Relaxed structures: Fm-3m CoSi2(110) on R-3m B6P(10-11)

4 cells of CoSi2(110) on 3 of B6P(10-11), with [001] along [1-10-1]; the film is strained by −0.8% and −2.6% in the plane and +1.4% along its normal. The learned potential PET-MAD placed the film on the substrate, for up to three pairs of terminations. DFT then relaxed up to 6 Å on each side of the interface, with the rest of the substrate held and the rest of the film rigid, and the same atoms of each slab alone.

The interface (144 B, 28 Co, 24 P and 56 Si atoms), relaxed in r2SCAN+rVV10:
252
Lattice="5.2341 0 0 0.2464 14.7149 0 0 0 44.8" pbc="T T F"
P 1.048 4.36 6.83
P 2.875 9.265 6.83
P 4.702 14.17 6.83
B 3.554 2.469 7.619
B 0.147 7.374 7.619
B 1.974 12.279 7.619
B 2.199 1.526 7.676
B 4.026 6.431 7.676
B 0.619 11.336 7.676
B 3.708 0.77 8.027
B 2.019 3.204 8.028
B 0.3 5.675 8.027
B 3.846 8.109 8.028
B 2.127 10.58 8.027
B 0.438 13.014 8.028
B 4.657 2.037 8.901
B 3.535 3.653 8.901
B 1.25 6.941 8.901
B 5.362 8.558 8.901
B 3.077 11.846 8.901
B 1.955 13.463 8.901
B 2.183 0.376 8.973
B 1.116 1.918 8.972
B 4.01 5.281 8.973
B 2.943 6.823 8.972
B 0.602 10.186 8.973
B 4.769 11.728 8.972
B 3.676 0.843 9.806
B 2.073 3.152 9.807
B 0.269 5.748 9.806
B 3.9 8.057 9.807
B 2.096 10.653 9.806
B 0.493 12.962 9.807
B 3.642 2.53 10.27
B 0.235 7.434 10.27
B 2.062 12.339 10.27
B 2.183 1.517 10.455
B 4.01 6.422 10.455
B 0.603 11.327 10.455
P 1.09 4.393 10.86
P 2.917 9.298 10.86
P 4.743 14.203 10.86
P 4.639 3.222 11.747
P 1.231 8.127 11.747
P 3.058 13.032 11.747
B 1.724 1.198 12.118
B 3.551 6.103 12.118
B 5.378 11.008 12.118
B 0.253 0.176 12.326
B 2.08 5.081 12.326
B 3.907 9.986 12.326
B 0.229 1.857 12.794
B 3.647 4.471 12.794
B 2.055 6.762 12.794
B 0.24 9.376 12.794
B 3.882 11.667 12.794
B 2.066 14.281 12.794
B 2.794 0.799 13.606
B 1.724 2.339 13.606
B 4.621 5.704 13.606
B 3.551 7.244 13.606
B 1.214 10.609 13.606
B 5.378 12.149 13.606
B 4.513 0.641 13.728
B 2.176 4.006 13.728
B 1.106 5.546 13.728
B 4.003 8.911 13.728
B 2.933 10.451 13.728
B 0.595 13.816 13.728
B 0.253 1.874 14.539
B 3.671 4.488 14.539
B 2.08 6.779 14.539
B 0.264 9.393 14.539
B 3.907 11.684 14.539
B 2.091 14.298 14.539
B 1.82 1.264 15.007
B 3.647 6.169 15.007
B 0.24 11.074 15.007
B 0.349 0.242 15.215
B 2.176 5.147 15.215
B 4.003 10.052 15.215
P 4.496 3.123 15.587
P 1.088 8.028 15.587
P 2.915 12.933 15.587
P 2.812 1.953 16.485
P 4.639 6.858 16.485
P 1.231 11.763 16.485
B 1.724 4.834 16.856
B 3.551 9.739 16.856
B 5.378 14.644 16.856
B 0.253 3.812 17.064
B 2.08 8.717 17.064
B 3.907 13.622 17.064
B 3.636 0.588 17.532
B 1.82 3.202 17.532
B 0.229 5.493 17.532
B 3.647 8.107 17.532
B 2.055 10.398 17.532
B 0.24 13.012 17.532
B 5.131 1.07 18.344
B 2.794 4.435 18.344
B 1.724 5.975 18.344
B 4.621 9.34 18.344
B 3.551 10.88 18.344
B 1.214 14.245 18.344
B 0.349 2.737 18.465
B 4.513 4.277 18.465
B 2.176 7.642 18.465
B 1.106 9.182 18.465
B 4.003 12.547 18.465
B 2.933 14.087 18.465
B 3.66 0.605 19.277
B 1.845 3.219 19.277
B 0.253 5.51 19.277
B 3.671 8.124 19.277
B 2.08 10.415 19.277
B 0.264 13.029 19.277
B 1.82 4.9 19.745
B 3.647 9.805 19.745
B 5.474 14.71 19.745
B 0.349 3.878 19.953
B 2.176 8.783 19.953
B 4.003 13.688 19.953
P 2.665 1.854 20.31
P 4.493 6.762 20.329
P 1.092 11.661 20.316
P 0.986 0.685 21.217
P 2.803 5.591 21.229
P 4.648 10.492 21.225
B 5.116 3.576 21.6
B 1.727 8.461 21.618
B 3.56 13.368 21.591
B 3.643 2.545 21.779
B 0.233 7.455 21.816
B 2.092 12.331 21.788
B 5.212 1.95 22.24
B 2.071 14.017 22.236
B 3.627 4.221 22.271
B 1.805 6.838 22.27
B 0.24 9.132 22.274
B 3.66 11.745 22.268
B 0.932 3.179 23.107
B 5.109 4.696 23.131
B 1.75 9.579 23.134
B 4.62 12.995 23.087
B 3.564 14.5 23.089
B 3.736 1.447 23.16
B 2.651 2.999 23.163
B 0.313 6.366 23.203
B 4.484 7.936 23.222
B 2.78 8.056 23.151
B 2.201 11.247 23.189
B 1.106 12.814 23.165
B 5.212 1.952 23.96
B 3.649 4.204 24.016
B 1.817 6.821 23.991
B 0.259 9.168 24
B 3.669 11.785 24.013
B 2.096 14.034 23.954
B 3.659 2.563 24.618
B 5.197 3.616 24.63
B 0.304 7.494 24.643
B 1.765 8.483 24.597
B 3.653 13.426 24.571
B 2.12 12.374 24.652
P 0.897 0.623 24.877
P 2.476 5.327 24.957
P 4.849 10.673 24.967
Co 1.037 4.334 26.406
Co 1.09 11.701 26.414
Si 4.92 13.583 26.401
Si 2.439 2.444 26.463
Si 4.978 6.231 26.582
Co 1.098 8.032 26.63
Si 2.437 9.829 26.59
Si 4.998 2.574 26.746
Si 2.372 13.467 26.752
Co 0.951 0.667 26.864
Si 2.362 6.222 26.908
Si 5.051 9.821 26.935
Co 3.625 2.522 28.489
Si 2.305 4.333 28.487
Si 5.031 4.343 28.495
Si 2.369 11.697 28.493
Si 5.091 11.713 28.503
Co 3.774 13.525 28.47
Si 4.893 0.62 28.646
Si 2.257 0.712 28.639
Co 3.726 6.177 28.564
Si 5.049 7.975 28.585
Si 2.358 8.066 28.584
Co 3.678 9.866 28.579
Si 2.339 2.495 30.44
Si 4.897 2.527 30.428
Co 1.048 4.34 30.423
Si 2.406 6.164 30.449
Co 1.127 11.707 30.426
Si 2.512 13.518 30.424
Si 5.065 13.55 30.433
Co 0.963 0.664 30.512
Si 4.975 6.185 30.468
Co 1.086 8.02 30.466
Si 2.428 9.857 30.475
Si 5.004 9.88 30.453
Si 2.248 0.677 32.353
Si 4.913 0.652 32.353
Co 3.612 2.504 32.353
Si 4.974 4.331 32.353
Si 2.31 4.356 32.353
Co 3.673 6.183 32.353
Si 2.371 8.034 32.353
Si 5.036 8.009 32.353
Co 3.735 9.862 32.353
Si 2.433 11.713 32.353
Si 5.098 11.688 32.353
Co 3.796 13.54 32.353
Si 2.321 2.488 34.221
Si 4.902 2.516 34.224
Si 2.382 6.167 34.221
Si 4.963 6.195 34.224
Si 2.444 9.846 34.221
Si 5.025 9.874 34.224
Si 2.505 13.524 34.221
Si 5.086 13.552 34.224
Co 0.962 0.662 34.272
Co 1.024 4.34 34.272
Co 1.085 8.019 34.272
Co 1.147 11.698 34.272
Co 3.605 2.503 36.092
Co 3.667 6.182 36.092
Co 3.728 9.861 36.092
Co 3.79 13.54 36.092
Si 2.236 0.678 36.175
Si 4.916 0.653 36.171
Si 4.978 4.332 36.171
Si 2.298 4.356 36.175
Si 2.36 8.035 36.175
Si 5.039 8.01 36.171
Si 2.421 11.714 36.175
Si 5.101 11.689 36.171
Si 2.325 2.493 37.987
Si 4.882 2.52 37.991
Si 2.387 6.172 37.987
Si 4.944 6.198 37.991
Si 2.449 9.851 37.987
Si 5.005 9.877 37.991
Si 2.51 13.529 37.987
Si 5.067 13.556 37.991
Co 0.955 0.666 38.05
Co 1.017 4.345 38.05
Co 1.078 8.024 38.05
Co 1.14 11.703 38.05

The strained slab of Fm-3m CoSi2(110) alone (28 Co and 56 Si atoms), relaxed in r2SCAN+rVV10:
84
Lattice="5.2341 0 0 0.2464 14.7149 0 0 0 25.6" pbc="T T F"
Co 0.973 0.674 7.055
Si 2.381 2.501 7.114
Si 4.861 2.525 7.114
Co 1.034 4.352 7.054
Si 2.442 6.179 7.114
Si 4.922 6.204 7.114
Co 1.096 8.031 7.054
Si 2.504 9.858 7.114
Si 4.984 9.883 7.114
Co 1.157 11.71 7.055
Si 2.565 13.537 7.114
Si 5.046 13.561 7.114
Si 2.244 0.686 8.953
Si 4.936 0.661 8.954
Co 3.621 2.513 9.043
Si 4.998 4.339 8.954
Si 2.306 4.365 8.953
Co 3.683 6.192 9.043
Si 2.368 8.044 8.953
Si 5.06 8.018 8.954
Co 3.744 9.87 9.043
Si 2.429 11.722 8.953
Si 5.121 11.697 8.954
Co 3.806 13.549 9.043
Co 0.974 0.673 10.884
Si 2.336 2.498 10.904
Si 4.908 2.527 10.903
Co 1.036 4.352 10.884
Si 2.398 6.177 10.904
Si 4.969 6.206 10.903
Co 1.097 8.031 10.884
Si 2.459 9.856 10.904
Si 5.031 9.885 10.903
Co 1.159 11.709 10.884
Si 2.521 13.534 10.904
Si 5.093 13.563 10.903
Si 2.259 0.685 12.799
Si 4.924 0.66 12.8
Co 3.623 2.512 12.8
Si 4.986 4.339 12.8
Si 2.321 4.364 12.799
Co 3.684 6.191 12.8
Si 2.383 8.043 12.799
Si 5.047 8.017 12.8
Co 3.746 9.87 12.8
Si 2.444 11.721 12.799
Si 5.109 11.696 12.8
Co 3.808 13.548 12.8
Co 0.973 0.67 14.718
Si 2.332 2.496 14.668
Si 4.913 2.524 14.671
Co 1.035 4.348 14.718
Si 2.393 6.175 14.668
Si 4.974 6.203 14.671
Co 1.097 8.027 14.718
Si 2.455 9.854 14.668
Si 5.036 9.882 14.671
Co 1.158 11.706 14.718
Si 2.517 13.532 14.668
Si 5.098 13.56 14.671
Co 3.616 2.511 16.538
Co 3.678 6.19 16.538
Co 3.739 9.869 16.538
Co 3.801 13.548 16.538
Si 2.248 0.686 16.622
Si 4.927 0.661 16.618
Si 4.989 4.34 16.618
Si 2.309 4.364 16.622
Si 2.371 8.043 16.622
Si 5.051 8.018 16.618
Si 2.433 11.722 16.622
Si 5.112 11.697 16.618
Si 2.337 2.501 18.433
Si 4.893 2.528 18.438
Si 2.398 6.18 18.433
Si 4.955 6.206 18.438
Si 2.46 9.858 18.433
Si 5.016 9.885 18.438
Si 2.521 13.537 18.433
Si 5.078 13.564 18.438
Co 0.966 0.674 18.497
Co 1.028 4.353 18.497
Co 1.089 8.032 18.497
Co 1.151 11.71 18.497
